Relaxed surfaces of Sr2CaP2 (Pnma)

Miller indices refer to the conventional cell with roughly a = 11.4 Å, b = 4.5 Å, c = 11.9 Å. A slab's termination, or an adsorbate's site, needn't be the most stable one. Unless it was free, the lattice is the bulk crystal's, which may come from another functional.

A (100) slab (4 Ca, 8 P and 8 Sr atoms), relaxed in r2SCAN with the first 6 atoms held:
20
Lattice="4.3889 0 0 0 11.4315 0 0 0 26.2873" pbc="T T F"
Sr 3.292 0.606 11.573
P 3.292 5.518 12.481
Ca 1.097 3.598 12.797
Ca 3.292 9.314 13.49
P 1.097 11.233 13.806
Sr 1.097 6.322 14.715
Ca 3.292 7.45 7.787
P 1.097 5.923 8.15
Sr 1.097 10.915 8.886
Sr 3.292 4.035 9.329
P 3.292 9.348 10.026
P 1.097 2.119 10.251
Sr 1.097 7.174 10.825
Sr 3.292 1.459 15.462
P 3.292 7.835 16.036
P 1.097 3.632 16.261
Sr 1.097 9.751 16.958
Sr 3.292 5.199 17.401
P 3.292 0.207 18.137
Ca 1.097 1.734 18.5

A (101) slab (8 Ca, 16 P and 16 Sr atoms), relaxed in r2SCAN with the first 20 atoms held:
40
Lattice="4.3889 0 0 0 16.2723 0 0 0 31.1046" pbc="T T F"
Sr 3.292 13.519 11.984
Ca 3.292 7.81 12.255
Sr 3.292 4.532 12.846
P 1.097 2.424 12.993
P 3.292 10.664 13.095
P 1.097 6.687 13.843
Sr 3.292 0.625 14.071
P 1.097 14.544 14.125
Sr 1.097 9.609 14.908
Ca 3.292 12.971 15.269
Ca 1.097 3.302 15.835
Sr 3.292 6.663 16.196
P 3.292 1.728 16.98
Sr 1.097 15.648 17.034
P 3.292 9.586 17.262
P 1.097 5.608 18.009
P 3.292 13.848 18.112
Sr 1.097 11.74 18.259
Ca 1.097 8.462 18.85
Sr 1.097 2.753 19.121
Ca 1.097 11.167 7.977
Sr 3.292 14.885 8.352
Sr 1.097 7.258 8.884
P 3.292 9.63 8.886
P 1.097 13.465 9.73
P 3.292 1.047 9.791
Sr 1.097 3.333 9.901
P 3.292 5.589 10.033
Sr 1.097 10.673 11.092
Ca 1.097 0.14 11.176
Ca 3.292 16.132 19.929
Sr 3.292 5.599 20.013
P 1.097 10.683 21.072
Sr 3.292 12.939 21.204
P 1.097 15.225 21.314
P 3.292 2.807 21.374
P 1.097 6.642 22.219
Sr 3.292 9.014 22.22
Sr 1.097 1.388 22.752
Ca 3.292 5.105 23.128

A (101) slab (24 Ca, 48 P and 48 Sr atoms), relaxed in r2SCAN with the first 66 atoms held:
120
Lattice="13.1666 0 0 0 16.2723 0 0 0 32.6689" pbc="T T F"
Ca 3.292 4.729 11.984
Ca 7.681 4.729 11.984
Ca 12.069 4.729 11.984
Ca 1.097 11.332 12.55
Ca 5.486 11.332 12.55
Ca 9.875 11.332 12.55
Sr 3.292 14.694 12.911
Sr 7.681 14.694 12.911
Sr 12.069 14.694 12.911
Sr 1.097 7.406 13.748
Sr 5.486 7.406 13.748
Sr 9.875 7.406 13.748
P 3.292 9.759 13.694
P 7.681 9.759 13.694
P 12.069 9.759 13.694
P 3.292 1.344 13.976
P 7.681 1.344 13.976
P 12.069 1.344 13.976
P 1.097 13.639 14.724
P 5.486 13.639 14.724
P 9.875 13.639 14.724
P 3.292 5.607 14.826
P 7.681 5.607 14.826
P 12.069 5.607 14.826
Sr 1.097 3.499 14.973
Sr 5.486 3.499 14.973
Sr 9.875 3.499 14.973
Ca 1.097 0.22 15.564
Ca 5.486 0.22 15.564
Ca 9.875 0.22 15.564
Sr 1.097 10.784 15.835
Sr 5.486 10.784 15.835
Sr 9.875 10.784 15.835
Sr 3.292 13.519 16.833
Sr 7.681 13.519 16.833
Sr 12.069 13.519 16.833
Ca 3.292 7.81 17.105
Ca 7.681 7.81 17.105
Ca 12.069 7.81 17.105
Sr 3.292 4.532 17.696
Sr 7.681 4.532 17.696
Sr 12.069 4.532 17.696
P 1.097 2.424 17.843
P 5.486 2.424 17.843
P 9.875 2.424 17.843
P 3.292 10.664 17.945
P 7.681 10.664 17.945
P 12.069 10.664 17.945
P 1.097 6.687 18.693
P 5.486 6.687 18.693
P 9.875 6.687 18.693
Sr 3.292 0.625 18.921
Sr 7.681 0.625 18.921
Sr 12.069 0.625 18.921
P 1.097 14.544 18.975
P 5.486 14.544 18.975
P 9.875 14.544 18.975
Sr 1.097 9.609 19.758
Sr 5.486 9.609 19.758
Sr 9.875 9.609 19.758
Ca 3.292 12.971 20.119
Ca 7.681 12.971 20.119
Ca 12.069 12.971 20.119
Ca 1.097 3.302 20.685
Ca 5.486 3.302 20.685
Ca 9.875 3.302 20.685
Sr 1.097 4.246 8.903
Sr 5.486 4.247 8.903
Sr 9.875 4.247 8.903
Ca 3.292 16.178 9.199
Ca 7.68 16.178 9.199
Ca 12.07 16.178 9.199
Sr 3.293 12.415 9.367
Sr 7.682 12.415 9.366
Sr 12.07 12.415 9.366
P 3.292 2.587 9.84
P 7.681 2.587 9.839
P 12.07 2.587 9.839
P 1.099 10.573 9.86
P 5.488 10.573 9.86
P 9.877 10.573 9.86
P 1.098 14.836 10.338
P 5.486 14.836 10.338
P 9.875 14.836 10.338
Sr 3.293 8.572 10.592
Sr 7.682 8.572 10.592
Sr 12.071 8.572 10.592
P 1.097 6.213 10.984
P 5.486 6.213 10.984
P 9.875 6.214 10.984
Sr 1.097 1.427 11.72
Sr 5.486 1.427 11.72
Sr 9.875 1.426 11.72
Sr 3.291 6.604 20.948
Sr 7.68 6.604 20.949
Sr 12.069 6.605 20.948
P 3.292 1.817 21.685
P 7.681 1.817 21.685
P 12.07 1.817 21.685
Sr 1.096 15.731 22.077
Sr 5.484 15.731 22.077
Sr 9.873 15.731 22.077
P 3.291 9.467 22.331
P 7.68 9.467 22.33
P 12.069 9.467 22.331
P 1.097 5.444 22.83
P 5.486 5.443 22.829
P 9.875 5.444 22.83
P 3.29 13.73 22.809
P 7.679 13.73 22.809
P 12.067 13.73 22.809
Sr 1.096 11.888 23.303
Sr 5.485 11.888 23.302
Sr 9.874 11.888 23.303
Ca 1.097 8.125 23.47
Ca 5.486 8.125 23.47
Ca 9.874 8.125 23.47
Sr 3.291 3.784 23.766
Sr 7.68 3.784 23.766
Sr 12.069 3.784 23.766
